Relaxed crystal structures

Na2CdO2 (Pbcn), relaxed in PBEsol:
{"group": "Pbcn", "cell": {"a": 8.561, "b": 5.718, "c": 5.976}, "sites": [["Na", "8d", 0.848, 0.5986, 0.1107], ["Cd", "4c", 0, 0.0501, 0.25], ["O", "8d", 0.1085, 0.7714, 0.0305]]}

Na2CaO2 (Pbcn), relaxed in r2SCAN:
{"group": "Pbcn", "cell": {"a": 8.44, "b": 5.853, "c": 6.143}, "sites": [["Na", "8d", 0.8513, 0.5889, 0.1105], ["Ca", "4c", 0, 0.0393, 0.25], ["O", "8d", 0.1104, 0.7724, 0.0307]]}

Na2Cd2O3 (I41md), relaxed in r2SCAN:
{"group": "I4_1md", "cell": {"a": 6.703, "c": 9.548}, "sites": [["O", "4a", 0, 0, 0.005], ["O", "8b", 0, 0.262, 0.6147], ["Cd", "8b", 0, 0.2371, 0.3801], ["Na", "8b", 0, 0.2691, 0.8622]]}

Na2CdO2 (P-1), relaxed in r2SCAN:
{"group": "P-1", "cell": {"a": 7.274, "b": 7.19, "c": 6.999, "alpha": 109.52, "beta": 108.46, "gamma": 110.51}, "sites": [["O", "1a", 0, 0, 0], ["O", "1b", 0, 0, 0.5], ["O", "1c", 0, 0.5, 0], ["O", "1d", 0.5, 0, 0], ["O", "1e", 0.5, 0.5, 0], ["O", "1f", 0.5, 0, 0.5], ["O", "1g", 0, 0.5, 0.5], ["O", "1h", 0.5, 0.5, 0.5], ["Cd", "2i", 0.1165, 0.2577, 0.3781], ["Na", "2i", 0.372, 0.1216, 0.2225], ["Na", "2i", 0.1368, 0.2793, -0.0675], ["Cd", "2i", 0.3844, 0.1448, 0.7337], ["Na", "2i", 0.7629, 0.3636, 0.1396], ["Na", "2i", 0.2315, 0.6606, 0.3677]]}

Na2CdO2 (I41/acd), relaxed in r2SCAN:
{"group": "I4_1/acd", "origin": 2, "cell": {"a": 8.339, "c": 8.163}, "sites": [["O", "16c", 0, 0, 0], ["Cd", "8a", 0, 0.25, 0.375], ["Na", "16e", 0.3475, 0, 0.25]]}

Na2CdO2 (P21/c), relaxed in r2SCAN:
{"group": "P2_1/n", "cell": {"a": 5.84, "b": 5.917, "c": 8.278, "beta": 89.41}, "sites": [["Cd", "4e", 0.6147, 0.1033, 0.8494], ["Na", "4e", 0.611, 0.3975, 0.1547], ["Na", "4e", 0.0465, 0.2536, 0.0035], ["O", "4e", 0.7348, 0.0242, 0.1051], ["O", "4e", 0.752, 0.4535, 0.8748]]}

Na2CdO2 (Pna21), relaxed in r2SCAN:
{"group": "Pna2_1", "cell": {"a": 5.979, "b": 5.856, "c": 8.107}, "sites": [["Cd", "4a", 0.0922, 0.3625, 0.855], ["Na", "4a", 0.8815, 0.1405, 0.159], ["Na", "4a", 0.2209, 0.8041, 0.0106], ["O", "4a", 0.0191, 0.5014, 0.1151], ["O", "4a", 0.9447, 0.0201, 0.8827]]}

Na2CdO2 (C2/c), relaxed in r2SCAN:
{"group": "I2/a", "cell": {"a": 8.575, "b": 5.711, "c": 6.118, "beta": 94.67}, "sites": [["Cd", "4e", 0.25, 0.1996, 0], ["Na", "8f", 0.3989, 0.8431, 0.6443], ["O", "8f", 0.3507, 0.0174, 0.2897]]}

Na2CdO2 (Pnc2), relaxed in r2SCAN:
{"group": "Pnc2", "cell": {"a": 5.93, "b": 8.252, "c": 5.828}, "sites": [["Cd", "4c", 0.8525, 0.8514, 0.605], ["Na", "4c", 0.6479, 0.1541, 0.3756], ["Na", "2a", 0, 0, 0.0451], ["Na", "2b", 0.5, 0, 0.9495], ["O", "4c", 0.7913, 0.1075, 0.7335], ["O", "4c", 0.7216, 0.8756, 0.2492]]}

Na5TlO4 (Pnc2), relaxed in r2SCAN:
{"group": "Pnc2", "cell": {"a": 5.963, "b": 8.487, "c": 5.8}, "sites": [["Na", "4c", 0.86, 0.8497, 0.595], ["Na", "4c", 0.642, 0.151, 0.3979], ["Tl", "2a", 0, 0, 0.036], ["Na", "2b", 0.5, 0, 0.9542], ["O", "4c", 0.7905, 0.1137, 0.7667], ["O", "4c", 0.7313, 0.8924, 0.2333]]}
